Relaxed structures from a DFT study of a vacancy of O next to a vacancy of O in BeO (P63mc)

They can include metastable forms and reference structures, such as a clean host or a free molecule. Learned potentials proposed many of the starting structures, and made any amorphous part.

A periodic cell (Be150O148, charge +2), relaxed in r2SCAN:
298
Lattice="13.4541 0 0 -6.727 11.6516 0 0 0 13.1118" pbc="T T T"
Be 2.702 1.544 0.015
Be 5.387 1.547 0.002
Be 8.067 1.548 0.002
Be 10.752 1.547 0.018
Be 4.093 3.89 0
Be 6.726 3.886 0
Be 9.358 3.889 0.002
Be -0.003 6.23 0.015
Be 5.39 6.219 0.002
Be 8.062 6.22 0.003
Be -2.726 6.264 0.003
Be 2.724 6.261 0
Be -4.038 8.544 0.001
Be 4.037 8.544 0
Be 6.726 8.534 0.003
Be -1.344 8.553 0.002
Be 1.342 8.553 0.002
Be -5.356 10.82 0.003
Be 5.356 10.821 0.002
Be -2.683 10.873 0.002
Be 0 10.875 0.002
Be 2.683 10.874 0.002
Be 0.001 1.166 0.131
Be -1.681 4.079 0.131
Be 1.662 4.067 0.11
O 0 1.552 1.634
O 5.381 1.554 1.65
O -1.348 3.885 1.634
O 1.344 3.883 1.622
O 4.032 3.882 1.643
O 6.726 3.883 1.648
O 9.42 3.882 1.646
O -2.688 6.213 1.647
O 2.686 6.212 1.643
O 5.38 6.214 1.649
O 8.072 6.214 1.65
O -4.036 8.545 1.649
O 1.345 8.545 1.65
O 4.035 8.545 1.648
O 6.726 8.545 1.65
O -5.382 10.878 1.647
O 5.381 10.879 1.646
O 2.691 1.554 1.653
O 8.072 1.554 1.65
O 10.763 1.554 1.656
O 0 6.215 1.653
O -1.346 8.545 1.65
O -2.691 10.875 1.65
O 0 10.875 1.651
O 2.69 10.875 1.65
Be 1.376 0.762 2.215
Be 4.05 0.769 2.192
Be 6.727 0.774 2.19
Be 9.404 0.769 2.193
Be 12.078 0.763 2.216
Be -0.001 3.107 2.178
Be 2.716 3.089 2.21
Be 5.39 3.102 2.191
Be 8.063 3.102 2.192
Be 10.735 3.088 2.216
Be 4.043 5.442 2.191
Be 6.726 5.438 2.19
Be 9.409 5.442 2.194
Be -1.343 5.472 2.215
Be 1.342 5.469 2.21
Be -2.692 7.778 2.193
Be 0 7.784 2.192
Be 2.69 7.778 2.191
Be 5.381 7.768 2.19
Be 8.071 7.768 2.191
Be -4.028 10.093 2.193
Be -1.343 10.1 2.19
Be 1.342 10.1 2.19
Be 4.027 10.093 2.192
Be 6.726 10.089 2.194
O 1.344 0.779 3.839
O 4.036 0.777 3.836
O 6.727 0.778 3.836
O 9.418 0.777 3.837
O 12.11 0.779 3.84
O 0 3.108 3.816
O 2.688 3.108 3.835
O 5.38 3.108 3.834
O 8.073 3.108 3.835
O 10.765 3.108 3.84
O -1.345 5.436 3.839
O 1.344 5.435 3.835
O 4.035 5.437 3.833
O 6.727 5.437 3.835
O 9.418 5.437 3.835
O -2.691 7.767 3.835
O 0 7.768 3.836
O 2.69 7.767 3.834
O 5.381 7.768 3.835
O 8.072 7.768 3.836
O -4.037 10.099 3.835
O -1.346 10.098 3.836
O 1.346 10.098 3.836
O 4.037 10.099 3.835
O 6.727 10.099 3.835
Be 2.699 1.549 4.377
Be 10.756 1.55 4.381
Be 0 1.552 4.376
Be 5.385 1.553 4.374
Be 8.069 1.553 4.375
Be -1.347 3.885 4.376
Be 1.347 3.885 4.372
Be 4.044 3.888 4.373
Be 6.727 3.886 4.374
Be 9.41 3.888 4.377
Be -2.699 6.22 4.376
Be 0 6.224 4.377
Be 2.698 6.22 4.373
Be 5.384 6.216 4.373
Be 8.069 6.216 4.374
Be -4.038 8.544 4.374
Be -1.346 8.548 4.375
Be 1.346 8.548 4.374
Be 4.037 8.544 4.374
Be 6.727 8.541 4.374
Be -5.381 10.866 4.376
Be -2.689 10.873 4.375
Be 0 10.875 4.374
Be 2.689 10.873 4.375
Be 5.381 10.866 4.377
O 0.001 1.563 6.031
O 2.692 1.554 6.021
O 5.382 1.555 6.022
O 8.073 1.554 6.023
O 10.763 1.554 6.023
O -1.337 3.881 6.031
O 1.341 3.882 6.028
O 4.036 3.885 6.019
O 6.727 3.884 6.022
O 9.419 3.885 6.022
O -2.691 6.214 6.021
O 0.001 6.216 6.021
O 2.691 6.214 6.019
O 5.381 6.214 6.021
O 8.072 6.214 6.022
O -4.036 8.545 6.022
O -1.345 8.545 6.022
O 1.346 8.545 6.022
O 4.036 8.545 6.022
O 6.727 8.545 6.022
O -5.382 10.875 6.021
O -2.691 10.875 6.022
O 0 10.875 6.022
O 2.691 10.875 6.023
O 5.382 10.876 6.022
Be 1.353 0.77 6.548
Be 12.102 0.771 6.55
Be 0.002 3.109 6.541
Be 2.703 3.104 6.54
Be 10.754 3.105 6.55
Be -1.348 5.449 6.548
Be 1.348 5.45 6.54
Be 4.042 0.774 6.556
Be 6.727 0.776 6.556
Be 9.413 0.774 6.557
Be 5.385 3.106 6.555
Be 8.069 3.106 6.556
Be 4.04 5.44 6.554
Be 6.727 5.438 6.556
Be 9.414 5.44 6.556
Be -2.692 7.772 6.556
Be 0 7.775 6.556
Be 2.692 7.772 6.555
Be 5.382 7.768 6.556
Be 8.072 7.768 6.556
Be -4.034 10.096 6.556
Be -1.344 10.099 6.556
Be 1.344 10.1 6.556
Be 4.034 10.096 6.556
Be 6.727 10.094 6.556
O 1.35 0.772 8.202
O 4.034 0.779 8.209
O 6.727 0.778 8.208
O 9.42 0.778 8.209
O 12.108 0.775 8.205
O 2.696 3.108 8.203
O 5.38 3.109 8.209
O 8.072 3.108 8.209
O 10.761 3.108 8.205
O -1.348 5.445 8.202
O 1.349 5.442 8.203
O 4.035 5.437 8.207
O 6.726 5.438 8.208
O 9.418 5.438 8.209
O -2.691 7.769 8.208
O 0 7.766 8.209
O 2.691 7.766 8.209
O 5.381 7.767 8.208
O 8.072 7.768 8.208
O -4.036 10.098 8.208
O -1.345 10.099 8.208
O 1.346 10.098 8.208
O 4.037 10.098 8.209
O 6.727 10.098 8.209
O 0.011 3.114 8.285
Be 0.004 1.497 8.704
Be 2.697 1.548 8.733
Be 5.384 1.553 8.738
Be 8.07 1.553 8.739
Be 10.756 1.55 8.735
Be -1.393 3.916 8.704
Be 1.398 3.915 8.668
Be 4.047 3.889 8.736
Be 6.726 3.886 8.738
Be 9.406 3.888 8.738
Be -2.7 6.225 8.737
Be -0.002 6.223 8.733
Be 2.7 6.221 8.736
Be 5.384 6.216 8.738
Be 8.069 6.216 8.739
Be -4.038 8.544 8.737
Be -1.346 8.548 8.738
Be 1.346 8.548 8.738
Be 4.037 8.543 8.738
Be 6.727 8.541 8.739
Be -5.377 10.862 8.737
Be -2.688 10.873 8.738
Be 0 10.875 8.739
Be 2.689 10.874 8.739
Be 5.379 10.864 8.738
Be 0.094 3.162 10.343
O 0.011 1.574 10.385
O 2.681 1.561 10.394
O 5.378 1.554 10.393
O 8.074 1.554 10.393
O 10.771 1.558 10.396
O -1.323 3.884 10.385
O 4.009 3.88 10.394
O 6.722 3.883 10.391
O 9.428 3.882 10.396
O -2.685 6.21 10.395
O 0.002 6.203 10.394
O 2.673 6.193 10.394
O 5.374 6.21 10.393
O 8.072 6.213 10.394
O -4.037 8.545 10.391
O -1.344 8.542 10.393
O 1.344 8.542 10.393
O 4.033 8.541 10.391
O 6.725 8.546 10.394
O -5.383 10.882 10.395
O -2.692 10.878 10.393
O 0 10.875 10.392
O 2.692 10.877 10.393
O 5.385 10.885 10.396
Be 1.351 0.779 10.911
Be 4.043 0.775 10.924
Be 6.727 0.775 10.924
Be 9.413 0.775 10.924
Be 12.107 0.786 10.909
Be 2.669 3.101 10.903
Be 5.381 3.101 10.918
Be 8.068 3.104 10.917
Be 10.77 3.102 10.909
Be -1.342 5.442 10.911
Be 1.329 5.422 10.903
Be 4.032 5.436 10.919
Be 6.724 5.437 10.923
Be 9.414 5.44 10.919
Be -2.691 7.774 10.917
Be 0.001 7.776 10.924
Be 2.685 7.77 10.918
Be 5.38 7.766 10.923
Be 8.071 7.768 10.923
Be -4.031 10.096 10.917
Be -1.343 10.1 10.923
Be 1.343 10.1 10.924
Be 4.031 10.096 10.917
Be 6.727 10.095 10.919
O 1.339 0.78 12.579
O 4.028 0.781 12.579
O 6.727 0.776 12.577
O 9.426 0.782 12.58
O 12.117 0.784 12.578
O 2.681 3.11 12.569
O 5.385 3.104 12.573
O 8.066 3.104 12.574
O 10.773 3.111 12.578
O -1.346 5.431 12.579
O 1.343 5.429 12.569
O 4.033 5.436 12.579
O 6.726 5.436 12.578
O 9.419 5.437 12.581
O -2.691 7.775 12.574
O -0.001 7.759 12.579
O 2.689 7.773 12.573
O 5.38 7.768 12.578
O 8.073 7.768 12.578
O -4.031 10.095 12.574
O -1.344 10.099 12.577
O 1.344 10.099 12.577
O 4.03 10.095 12.574
O 6.727 10.1 12.581

A periodic cell (Be150O148, charge +1, net moment 1 μB), relaxed in r2SCAN:
298
Lattice="13.4541 0 0 -6.727 11.6516 0 0 0 13.1118" pbc="T T T"
Be -0.008 1.531 0.002
Be 2.699 1.529 0.004
Be 5.384 1.552 0.002
Be 8.072 1.554 0.001
Be 10.76 1.554 0.001
Be -1.35 3.882 0.008
Be 4.044 3.879 0.009
Be 6.729 3.883 0.002
Be 9.416 3.883 0.001
Be -2.715 6.22 0.002
Be 5.405 6.221 0.004
Be 8.072 6.216 0.001
Be 2.794 6.275 0
Be -4.042 8.547 0.001
Be 6.73 8.547 0.002
Be -1.363 8.565 0.004
Be 1.345 8.555 0.009
Be 4.053 8.563 0.004
Be -5.383 10.87 0.001
Be -2.693 10.875 0.001
Be -0.001 10.879 0.002
Be 2.69 10.879 0.002
Be 5.382 10.875 0.001
Be 1.349 3.724 0.054
Be -0.138 6.299 0.054
O -0.001 1.556 1.648
O 2.69 1.554 1.649
O 1.345 3.881 1.638
O -2.691 6.213 1.648
O -0.004 6.216 1.638
O 2.686 6.213 1.617
O 5.38 6.214 1.649
O -1.346 8.545 1.649
O 4.035 8.545 1.649
O 5.381 1.554 1.651
O 8.072 1.554 1.651
O 10.763 1.554 1.651
O -1.346 3.885 1.651
O 4.036 3.883 1.65
O 6.726 3.884 1.651
O 9.417 3.884 1.651
O 8.072 6.214 1.65
O -4.037 8.545 1.651
O 1.344 8.546 1.65
O 6.726 8.545 1.651
O -5.383 10.876 1.651
O -2.692 10.875 1.65
O -0.001 10.875 1.651
O 2.69 10.875 1.651
O 5.38 10.875 1.65
Be 1.344 0.773 2.19
Be 4.039 0.774 2.189
Be 6.728 0.778 2.188
Be 9.416 0.778 2.188
Be 12.104 0.774 2.189
Be -0.016 3.099 2.198
Be 2.705 3.099 2.197
Be 5.388 3.104 2.189
Be 8.072 3.106 2.188
Be 10.756 3.104 2.189
Be -1.361 5.429 2.198
Be 1.347 5.439 2.169
Be 4.044 5.432 2.186
Be 6.729 5.436 2.189
Be 9.413 5.436 2.189
Be -2.696 7.77 2.19
Be -0.001 7.786 2.197
Be 2.69 7.778 2.186
Be 5.384 7.77 2.189
Be 8.071 7.768 2.188
Be -4.038 10.098 2.188
Be -1.347 10.104 2.189
Be 1.345 10.106 2.189
Be 4.035 10.102 2.189
Be 6.726 10.098 2.188
O 1.344 0.777 3.836
O 4.035 0.777 3.836
O 6.726 0.777 3.837
O 9.417 0.777 3.837
O 12.108 0.777 3.836
O -0.001 3.108 3.835
O 2.689 3.108 3.834
O 5.38 3.108 3.836
O 8.071 3.108 3.837
O 10.762 3.108 3.836
O -1.346 5.438 3.835
O 1.344 5.438 3.818
O 4.032 5.439 3.829
O 6.725 5.438 3.836
O 9.417 5.438 3.836
O -2.692 7.768 3.836
O -0.001 7.767 3.834
O 2.689 7.765 3.829
O 5.38 7.768 3.835
O 8.071 7.768 3.837
O -4.038 10.098 3.837
O -1.347 10.098 3.836
O 1.344 10.098 3.836
O 4.035 10.098 3.836
O 6.725 10.098 3.837
Be -0.002 1.55 4.373
Be 2.69 1.55 4.373
Be 5.381 1.553 4.373
Be 8.071 1.554 4.373
Be 10.761 1.553 4.373
Be -1.35 3.882 4.374
Be 1.344 3.884 4.368
Be 4.038 3.883 4.37
Be 6.727 3.884 4.373
Be 9.415 3.884 4.373
Be -2.696 6.216 4.373
Be -0.002 6.215 4.368
Be 2.69 6.215 4.364
Be 5.383 6.216 4.369
Be 8.071 6.215 4.373
Be -4.039 8.545 4.372
Be -1.35 8.547 4.373
Be 1.345 8.548 4.37
Be 4.037 8.546 4.369
Be 6.727 8.545 4.372
Be -5.383 10.873 4.372
Be -2.693 10.875 4.373
Be -0.001 10.876 4.373
Be 2.69 10.876 4.373
Be 5.381 10.874 4.373
O -0.001 1.554 6.022
O 2.689 1.554 6.021
O 5.38 1.554 6.023
O 8.071 1.554 6.023
O 10.762 1.554 6.023
O -1.346 3.884 6.021
O 1.344 3.887 6.02
O 4.035 3.885 6.02
O 6.725 3.884 6.023
O 9.417 3.884 6.023
O -2.692 6.214 6.022
O 0.001 6.213 6.02
O 2.688 6.213 6.018
O 5.378 6.214 6.021
O 8.07 6.214 6.023
O -4.038 8.544 6.022
O -1.346 8.544 6.021
O 1.345 8.544 6.02
O 4.033 8.543 6.021
O 6.724 8.544 6.022
O -5.383 10.875 6.022
O -2.692 10.875 6.022
O -0.001 10.874 6.023
O 2.69 10.874 6.023
O 5.379 10.874 6.023
Be 1.344 5.437 6.539
Be 4.038 5.436 6.544
Be 2.69 7.771 6.544
Be 1.344 0.775 6.556
Be 4.036 0.776 6.556
Be 6.726 0.777 6.556
Be 9.416 0.777 6.557
Be 12.106 0.776 6.557
Be -0.004 3.105 6.551
Be 2.692 3.104 6.55
Be 5.382 3.106 6.556
Be 8.071 3.107 6.557
Be 10.76 3.106 6.556
Be -1.35 5.437 6.551
Be 6.726 5.437 6.557
Be 9.415 5.437 6.557
Be -2.694 7.769 6.556
Be -0.003 7.772 6.55
Be 5.381 7.768 6.555
Be 8.071 7.768 6.557
Be -4.038 10.098 6.556
Be -1.347 10.1 6.556
Be 1.344 10.101 6.556
Be 4.035 10.099 6.557
Be 6.725 10.098 6.557
O 1.344 0.777 8.208
O 4.034 0.777 8.208
O 6.725 0.777 8.208
O 9.417 0.776 8.208
O 12.108 0.776 8.209
O 0.001 3.109 8.207
O 2.69 3.107 8.205
O 5.377 3.11 8.209
O 8.07 3.108 8.208
O 10.763 3.108 8.208
O -1.344 5.439 8.207
O 1.348 5.44 8.217
O 4.029 5.44 8.21
O 6.721 5.439 8.21
O 9.416 5.438 8.209
O -2.692 7.768 8.208
O -0.002 7.768 8.205
O 2.688 7.762 8.21
O 5.378 7.766 8.208
O 8.07 7.768 8.208
O -4.038 10.098 8.208
O -1.347 10.098 8.208
O 1.344 10.094 8.209
O 4.034 10.093 8.21
O 6.725 10.097 8.208
Be 2.69 1.549 8.739
Be -0.002 1.55 8.739
Be 5.381 1.553 8.74
Be 8.071 1.554 8.741
Be 10.761 1.553 8.74
Be -1.349 3.883 8.737
Be 1.347 3.869 8.718
Be 4.035 3.882 8.739
Be 6.726 3.884 8.741
Be 9.415 3.884 8.74
Be -2.695 6.216 8.739
Be -0.013 6.224 8.718
Be 2.7 6.22 8.685
Be 5.379 6.217 8.742
Be 8.069 6.215 8.74
Be -4.04 8.545 8.74
Be -1.351 8.548 8.739
Be 1.342 8.546 8.739
Be 4.037 8.543 8.742
Be 6.725 8.545 8.741
Be -5.384 10.873 8.74
Be -2.693 10.874 8.74
Be -0.002 10.876 8.74
Be 2.69 10.875 8.741
Be 5.38 10.873 8.74
O 0.002 1.563 10.394
O 2.688 1.561 10.394
O 5.379 1.556 10.393
O 8.071 1.554 10.393
O 10.763 1.555 10.393
O -1.342 3.887 10.393
O 1.354 3.907 10.391
O 4.027 3.891 10.395
O 6.723 3.885 10.393
O 9.418 3.885 10.393
O -2.683 6.213 10.394
O 0.023 6.211 10.391
O 5.354 6.21 10.396
O 8.066 6.214 10.393
O -4.037 8.543 10.393
O -1.341 8.54 10.394
O 1.347 8.534 10.395
O 4.018 8.524 10.396
O 6.719 8.541 10.393
O -5.384 10.876 10.393
O -2.692 10.875 10.392
O 0 10.873 10.393
O 2.689 10.872 10.393
O 5.377 10.871 10.393
Be 1.427 5.486 10.685
Be 1.344 0.776 10.924
Be 4.037 0.776 10.923
Be 6.727 0.778 10.926
Be 9.416 0.778 10.926
Be 12.106 0.777 10.923
Be -0.002 3.116 10.917
Be 2.694 3.111 10.92
Be 5.385 3.107 10.927
Be 8.072 3.107 10.926
Be 10.76 3.106 10.925
Be -1.339 5.432 10.917
Be 4.013 5.432 10.928
Be 6.722 5.434 10.926
Be 9.415 5.436 10.923
Be -2.693 7.769 10.924
Be 0.004 7.77 10.92
Be 2.674 7.752 10.928
Be 5.375 7.765 10.927
Be 8.069 7.767 10.926
Be -4.038 10.098 10.925
Be -1.346 10.1 10.923
Be 1.346 10.103 10.927
Be 4.03 10.096 10.926
Be 6.724 10.096 10.926
O 1.345 0.778 12.579
O 4.037 0.777 12.577
O 6.727 0.777 12.577
O 9.418 0.778 12.577
O 12.108 0.779 12.576
O 0.009 3.117 12.576
O 2.687 3.111 12.578
O 5.378 3.109 12.578
O 8.072 3.108 12.577
O 10.769 3.112 12.578
O -1.333 5.441 12.576
O 4.04 5.437 12.576
O 6.727 5.438 12.576
O 9.418 5.437 12.576
O -2.69 7.768 12.579
O 0.001 7.764 12.578
O 2.692 7.773 12.576
O 5.381 7.768 12.579
O 8.072 7.768 12.578
O -4.037 10.099 12.578
O -1.346 10.1 12.577
O 1.344 10.095 12.578
O 4.036 10.1 12.576
O 6.726 10.099 12.578

A periodic cell (Be150O148), relaxed in r2SCAN:
298
Lattice="13.4541 0 0 -6.727 11.6516 0 0 0 13.1118" pbc="T T T"
Be 0.003 1.557 0.001
Be 2.687 1.557 0.002
Be 5.38 1.555 0
Be 8.072 1.554 0
Be 10.764 1.555 0
Be -1.341 3.887 0.001
Be 6.725 3.885 0
Be 9.419 3.884 0
Be -2.687 6.216 0.001
Be 8.072 6.214 0
Be -4.036 8.544 0.001
Be -1.345 8.541 0.002
Be 6.726 8.545 0
Be -5.382 10.875 0.001
Be -2.691 10.875 0
Be 0 10.874 0
Be 2.69 10.874 0
Be 5.381 10.875 0
O 1.345 3.886 1.638
O 4.036 3.883 1.648
O 0.001 6.213 1.638
O 2.684 6.211 1.622
O 5.38 6.214 1.648
O 1.345 8.545 1.648
O 4.035 8.544 1.648
O 0 1.555 1.65
O 2.69 1.554 1.651
O 5.381 1.554 1.651
O 8.072 1.554 1.651
O 10.763 1.554 1.651
O -1.346 3.884 1.65
O 6.726 3.884 1.651
O 9.417 3.884 1.651
O -2.69 6.214 1.65
O 8.072 6.214 1.651
O -4.036 8.544 1.651
O -1.345 8.544 1.651
O 6.726 8.545 1.651
O -5.382 10.875 1.651
O -2.691 10.875 1.651
O 0 10.875 1.651
O 2.69 10.875 1.651
O 5.381 10.875 1.651
Be 1.345 0.778 2.186
Be 4.036 0.777 2.186
Be 6.726 0.777 2.186
Be 9.417 0.777 2.186
Be 12.108 0.777 2.185
Be 0 3.109 2.181
Be 2.691 3.109 2.18
Be 5.38 3.108 2.185
Be 8.072 3.107 2.186
Be 10.763 3.107 2.186
Be -1.344 5.437 2.181
Be 1.349 5.44 2.159
Be 4.028 5.44 2.17
Be 6.725 5.438 2.185
Be 9.417 5.437 2.185
Be -2.691 7.768 2.186
Be 0.001 7.767 2.18
Be 2.689 7.76 2.17
Be 5.38 7.767 2.184
Be 8.072 7.768 2.186
Be -4.037 10.098 2.186
Be -1.346 10.098 2.186
Be 1.345 10.097 2.185
Be 4.035 10.097 2.185
Be 6.726 10.098 2.186
O 1.345 0.777 3.837
O 4.035 0.777 3.837
O 6.726 0.777 3.837
O 9.417 0.777 3.837
O 12.108 0.777 3.837
O 0.001 3.108 3.834
O 2.689 3.108 3.833
O 5.38 3.108 3.836
O 8.072 3.107 3.837
O 10.763 3.107 3.837
O -1.345 5.438 3.834
O 1.345 5.438 3.826
O 4.033 5.439 3.829
O 6.725 5.438 3.836
O 9.418 5.438 3.837
O -2.691 7.768 3.837
O 0 7.766 3.833
O 2.69 7.765 3.829
O 5.38 7.768 3.836
O 8.072 7.768 3.837
O -4.037 10.098 3.837
O -1.346 10.098 3.837
O 1.345 10.097 3.836
O 4.035 10.097 3.836
O 6.726 10.098 3.837
Be 0 1.555 4.371
Be 2.69 1.555 4.37
Be 5.381 1.554 4.371
Be 8.072 1.554 4.371
Be 10.763 1.554 4.371
Be -1.345 3.885 4.37
Be 1.345 3.887 4.366
Be 4.034 3.886 4.367
Be 6.726 3.884 4.371
Be 9.417 3.884 4.371
Be -2.69 6.214 4.371
Be 0.002 6.213 4.366
Be 2.688 6.213 4.362
Be 5.378 6.214 4.368
Be 8.071 6.214 4.371
Be -4.037 8.544 4.371
Be -1.345 8.544 4.37
Be 1.346 8.542 4.367
Be 4.034 8.543 4.368
Be 6.726 8.544 4.371
Be -5.382 10.875 4.371
Be -2.691 10.875 4.371
Be 0 10.874 4.371
Be 2.69 10.874 4.371
Be 5.381 10.874 4.371
O 0 1.555 6.023
O 2.69 1.555 6.022
O 5.381 1.554 6.023
O 8.072 1.554 6.023
O 10.763 1.554 6.023
O -1.345 3.885 6.022
O 1.345 3.887 6.022
O 4.034 3.886 6.022
O 6.726 3.884 6.023
O 9.417 3.884 6.023
O -2.69 6.214 6.023
O 0.002 6.213 6.022
O 2.69 6.214 6.019
O 5.378 6.214 6.022
O 8.071 6.214 6.023
O -4.037 8.544 6.023
O -1.345 8.544 6.022
O 1.346 8.542 6.022
O 4.034 8.543 6.022
O 6.726 8.544 6.022
O -5.382 10.875 6.023
O -2.691 10.875 6.023
O 0 10.874 6.023
O 2.69 10.874 6.023
O 5.38 10.874 6.023
Be 1.345 0.778 6.557
Be 4.035 0.778 6.557
Be 6.726 0.777 6.557
Be 9.417 0.776 6.557
Be 12.108 0.777 6.557
Be 0.001 3.109 6.558
Be 2.689 3.109 6.557
Be 5.379 3.109 6.557
Be 8.071 3.107 6.557
Be 10.763 3.108 6.557
Be -1.344 5.438 6.558
Be 1.348 5.439 6.555
Be 4.032 5.439 6.555
Be 6.724 5.438 6.557
Be 9.418 5.438 6.557
Be -2.691 7.767 6.557
Be 0 7.766 6.557
Be 2.69 7.764 6.555
Be 5.38 7.767 6.557
Be 8.071 7.768 6.557
Be -4.037 10.098 6.557
Be -1.346 10.097 6.557
Be 1.345 10.096 6.557
Be 4.035 10.096 6.557
Be 6.726 10.098 6.557
O 1.345 0.778 8.208
O 4.035 0.778 8.208
O 6.726 0.777 8.208
O 9.417 0.776 8.208
O 12.109 0.777 8.209
O 0.003 3.111 8.211
O 2.688 3.109 8.209
O 5.378 3.11 8.209
O 8.071 3.108 8.208
O 10.764 3.108 8.208
O -1.341 5.439 8.211
O 1.352 5.442 8.217
O 4.028 5.441 8.215
O 6.722 5.439 8.209
O 9.418 5.438 8.209
O -2.691 7.767 8.208
O 0 7.765 8.209
O 2.69 7.759 8.215
O 5.38 7.767 8.208
O 8.071 7.768 8.208
O -4.037 10.098 8.208
O -1.346 10.097 8.208
O 1.345 10.094 8.209
O 4.035 10.094 8.209
O 6.726 10.098 8.208
Be 0.001 1.556 8.743
Be 2.69 1.556 8.743
Be 5.38 1.555 8.743
Be 8.071 1.553 8.742
Be 10.763 1.554 8.742
Be -1.344 3.885 8.743
Be 1.349 3.891 8.749
Be 4.031 3.887 8.746
Be 6.724 3.885 8.742
Be 9.417 3.884 8.742
Be -2.689 6.214 8.743
Be 0.007 6.214 8.749
Be 5.375 6.216 8.747
Be 8.07 6.214 8.743
Be -4.037 8.544 8.742
Be -1.345 8.543 8.743
Be 1.345 8.539 8.746
Be 4.034 8.539 8.747
Be 6.725 8.544 8.743
Be -5.383 10.875 8.742
Be -2.691 10.875 8.742
Be 0 10.873 8.743
Be 2.69 10.872 8.742
Be 5.38 10.874 8.743
Be 2.69 6.214 8.76
O 0.001 1.559 10.394
O 2.689 1.559 10.395
O 5.379 1.557 10.393
O 8.071 1.553 10.393
O 10.763 1.554 10.393
O -1.345 3.885 10.393
O 1.35 3.902 10.404
O 4.027 3.894 10.393
O 6.724 3.885 10.393
O 9.417 3.884 10.393
O -2.686 6.213 10.394
O 0.017 6.21 10.404
O 5.364 6.213 10.395
O 8.068 6.214 10.394
O -4.036 8.544 10.393
O -1.342 8.541 10.395
O 1.349 8.532 10.393
O 4.026 8.531 10.395
O 6.723 8.543 10.393
O -5.383 10.876 10.393
O -2.691 10.875 10.394
O 0.001 10.872 10.393
O 2.69 10.872 10.393
O 5.379 10.872 10.394
Be 1.345 0.78 10.927
Be 4.035 0.779 10.928
Be 6.726 0.777 10.927
Be 9.417 0.776 10.927
Be 12.108 0.778 10.927
Be 0.002 3.118 10.93
Be 2.689 3.117 10.931
Be 5.378 3.113 10.929
Be 8.071 3.108 10.927
Be 10.763 3.108 10.927
Be -1.336 5.434 10.93
Be 6.718 5.437 10.929
Be 9.418 5.438 10.927
Be 3.991 5.453 10.923
Be 2.681 7.721 10.923
Be -2.689 7.767 10.927
Be 0.007 7.761 10.931
Be 5.374 7.764 10.928
Be 8.07 7.767 10.927
Be -4.037 10.098 10.927
Be -1.344 10.096 10.928
Be 1.349 10.093 10.929
Be 4.031 10.091 10.929
Be 6.725 10.097 10.927
Be 1.385 5.461 10.954
O 1.345 0.779 12.578
O 4.034 0.779 12.578
O 6.726 0.777 12.578
O 9.418 0.777 12.578
O 12.11 0.78 12.578
O 0.005 3.118 12.577
O 2.686 3.115 12.578
O 5.379 3.108 12.577
O 8.072 3.108 12.578
O 10.765 3.109 12.578
O -1.334 5.437 12.577
O 4.035 5.435 12.571
O 6.725 5.438 12.578
O 9.421 5.438 12.578
O -2.69 7.767 12.578
O 0.004 7.76 12.578
O 2.688 7.768 12.571
O 5.381 7.768 12.578
O 8.072 7.768 12.578
O -4.037 10.098 12.578
O -1.345 10.096 12.578
O 1.345 10.096 12.577
O 4.035 10.096 12.578
O 6.727 10.099 12.578
Be 2.647 6.19 13.035
Be 1.347 3.913 13.097
Be 4.033 3.887 13.109
Be 0.026 6.202 13.097
Be 5.377 6.217 13.11
Be 1.346 8.541 13.109
Be 4.035 8.54 13.11
